Relaxed surfaces of BMn2Pd6 (Fm-3m)

Miller indices refer to the conventional cell with roughly a = 8.1 Å. A slab's termination, or an adsorbate's site, needn't be the most stable one. Unless it was free, the lattice is the bulk crystal's, which may come from another functional.

A (111) slab (3 B, 6 Mn and 18 Pd atoms, net moment 28 μB), relaxed in r2SCAN:
27
Lattice="5.6675 0 0 -2.8338 4.9082 0 0 0 25.9054" pbc="T T F"
Pd 2.834 0.055 7.15
Pd 1.465 2.427 7.15
Pd 4.203 2.427 7.15
Mn 0 0 7.276
B 0 3.272 8.288
Mn 2.834 1.636 9.434
Pd 0 1.603 9.516
Pd -1.445 4.107 9.516
Pd 1.445 4.107 9.516
Pd 1.384 0.799 11.765
Pd 4.283 0.799 11.765
Mn 0 3.272 11.812
Pd 2.834 3.31 11.765
B 2.834 1.636 12.953
Mn 0 0 14.094
Pd -1.384 2.473 14.141
Pd 1.384 2.473 14.141
Pd 0 4.871 14.141
Pd 0 1.669 16.389
Pd -1.389 4.074 16.389
Pd 1.389 4.074 16.389
Mn 2.834 1.636 16.471
B 0 0 17.618
Mn 0 3.272 18.629
Pd 1.465 0.846 18.755
Pd 4.203 0.846 18.755
Pd 2.834 3.217 18.755

A (100) slab (3 B, 6 Mn and 18 Pd atoms, net moment 28.6 μB), relaxed in r2SCAN with the first 9 atoms held:
27
Lattice="5.6675 0 0 0 5.6675 0 0 0 24.3479" pbc="T T F"
Pd 2.834 2.834 11.148
Pd 0 0 11.246
Mn 2.834 0 11.197
Mn 0 2.834 11.197
Pd 1.382 1.382 13.2
Pd 4.285 1.382 13.2
B 2.834 2.834 13.2
Pd 1.382 4.285 13.2
Pd 4.285 4.285 13.2
Pd 0 0 7.137
Pd 2.834 2.834 7.23
Mn 2.834 0 7.322
Mn 0 2.834 7.322
B 0 0 9.171
Pd 1.453 1.453 9.179
Pd 4.215 1.453 9.179
Pd 1.453 4.215 9.179
Pd 4.215 4.215 9.179
Pd 0 0 15.157
Pd 2.834 2.834 15.249
Mn 2.834 0 15.253
Mn 0 2.834 15.253
Pd 1.438 1.438 17.161
Pd 4.229 1.438 17.161
Pd 1.438 4.229 17.161
Pd 4.229 4.229 17.161
B 0 0 17.25

A (311) slab (5 B, 10 Mn and 30 Pd atoms, net moment 47.6 μB), relaxed in r2SCAN:
45
Lattice="5.6675 0 0 -2.8338 9.3986 0 0 0 25.1845" pbc="T T F"
Pd 2.834 3.528 7.284
Pd -1.392 8.009 7.325
Pd 1.392 8.009 7.325
Mn 0 3.339 7.363
B 0 0 7.723
Pd 0 5.819 8.185
Pd 1.439 1.308 8.312
Pd 4.228 1.308 8.312
Mn 2.834 5.95 8.394
Pd 1.458 3.796 9.6
Pd 4.21 3.796 9.6
Mn 0 8.515 9.597
Pd 2.834 8.548 9.641
B 0 5.157 10.122
Mn 0 1.696 10.746
Pd 2.834 1.683 10.717
Pd -1.454 6.44 10.797
Pd 1.454 6.44 10.797
Pd 0 4.267 12.01
Mn 2.834 4.27 12.007
Pd -1.456 8.932 11.997
Pd 1.456 8.932 11.997
B 2.834 0.854 12.592
Pd 1.378 2.175 13.188
Pd 4.29 2.175 13.188
Mn 0 6.838 13.177
Pd 2.834 6.841 13.174
Mn 0 0.012 14.438
Pd -1.38 4.668 14.388
Pd 1.38 4.668 14.388
Pd 2.834 0.026 14.467
B 2.834 5.95 15.062
Pd 0 2.559 15.543
Mn 2.834 2.592 15.587
Pd -1.376 7.311 15.584
Pd 1.376 7.311 15.584
Mn 0 5.157 16.79
Pd 1.439 0.401 16.873
Pd 4.228 0.401 16.873
Pd 2.834 5.288 17
B 0 1.709 17.462
Mn 2.834 7.769 17.822
Pd 1.442 3.099 17.86
Pd 4.226 3.099 17.86
Pd 0 7.579 17.9

A (331) slab (6 B, 12 Mn and 36 Pd atoms, net moment 56.7 μB), relaxed in r2SCAN:
54
Lattice="5.6675 0 0 2.8338 12.3521 0 0 0 26.2997" pbc="T T F"
Pd 4.328 12.059 7.282
Pd 7.007 12.059 7.282
Pd 5.668 2.004 8.128
Mn 2.834 1.943 8.243
B 2.834 12.347 8.612
Pd 1.366 4.205 8.993
Pd 4.302 4.205 8.993
Pd 2.834 10.338 9.047
Mn 5.668 10.449 9.103
Pd 2.834 6.567 9.891
Pd 1.454 0.343 10.025
Pd 4.214 0.343 10.025
Mn 5.668 6.475 9.991
B 2.834 4.584 10.354
Pd 4.236 8.74 10.733
Pd 7.099 8.74 10.733
Mn 5.668 2.639 10.832
Pd 2.834 2.582 10.92
Pd 1.39 4.892 11.806
Pd 4.278 4.892 11.806
Mn 2.834 11.013 11.754
Pd 5.668 11.099 11.802
B 5.668 9.082 12.178
Mn 2.834 7.157 12.625
Pd 1.447 0.981 12.688
Pd 4.221 0.981 12.688
Pd 5.668 7.102 12.705
Pd 5.668 3.3 13.595
Pd 4.221 9.421 13.612
Pd 7.114 9.421 13.612
Mn 2.834 3.244 13.675
B 5.668 1.319 14.122
Pd 1.39 5.509 14.494
Pd 4.278 5.509 14.494
Pd 2.834 11.654 14.498
Mn 5.668 11.741 14.545
Pd 2.834 7.82 15.38
Mn 5.668 7.763 15.467
Pd 1.431 1.661 15.567
Pd 4.236 1.661 15.567
B 2.834 5.817 15.946
Mn 5.668 3.927 16.308
Pd 4.214 10.059 16.275
Pd 7.121 10.059 16.275
Pd 2.834 3.835 16.409
Mn 2.834 12.305 17.197
Pd 2.834 0.064 17.253
Pd 4.302 6.197 17.307
Pd 7.034 6.197 17.307
B 5.668 10.406 17.688
Mn 2.834 8.459 18.057
Pd 5.668 8.397 18.171
Pd 4.173 10.695 19.017
Pd 7.162 10.695 19.017
